CaYPS (P4/mmm)

This crystal was modelled from CaYAsS (P4/mmm; itself a randomly generated crystal) by replacing As by P.

Structure relaxed by PBEsol in the program Quantum ESPRESSO. Relaxed separately: the machine-learned potential SevenNet-0 and r2SCAN (VASP).

Computing times, on virtual CPUs of a shared server
Method | k-points | One run
PBEsol (Quantum ESPRESSO) | 10×10×7 | 2.1 min on 1 CPU
r2SCAN (VASP) | 10×10×7 | not given
SevenNet-0 | n/a | under 1 s on 1 CPU
One run is the wall time to compute the 4-atom cell from scratch, at fixed geometry with those k-points, plus any analysis of its bands, orbitals and charges, which differs between methods.

The density of states is a broadened average over interpolated bands, and can be 20% or more from the value at the Fermi level itself. The formation energy's elemental references include orthorhombic P and the S8 molecule.

{"space_group": "P4/mmm (No. 123)", "abc_angstrom": [3.961, 3.961, 5.639], "angles": [90, 90, 90], "sites": [["S", "1b", 0, 0, 0.5], ["Ca", "1d", 0.5, 0.5, 0.5], ["P", "1c", 0.5, 0.5, 0], ["Y", "1a", 0, 0, 0]]}

At 0 K, PBEsol in the program VASP finds no imaginary vibration at the zone centre.

Band gap (eV): PBEsol gives 0.00, r2SCAN gives 0.23
Formation energy (eV/atom): PBEsol gives −1.903, SevenNet-0 gives −1.814, r2SCAN gives −2.120
Volume per atom (Å³): PBEsol gives 22.12, SevenNet-0 gives 23.02, r2SCAN gives 23.04
Bulk modulus (GPa): PBEsol gives 76, SevenNet-0 gives 73
Density of states at E_F (states/eV per atom): PBEsol gives 0.04
Shear modulus (GPa): PBEsol gives 53, SevenNet-0 gives 39
Highest phonon at Γ (cm⁻¹): SevenNet-0 gives 259

It has no band gap in PBEsol, and the states at the Fermi level are mainly P p and Y d.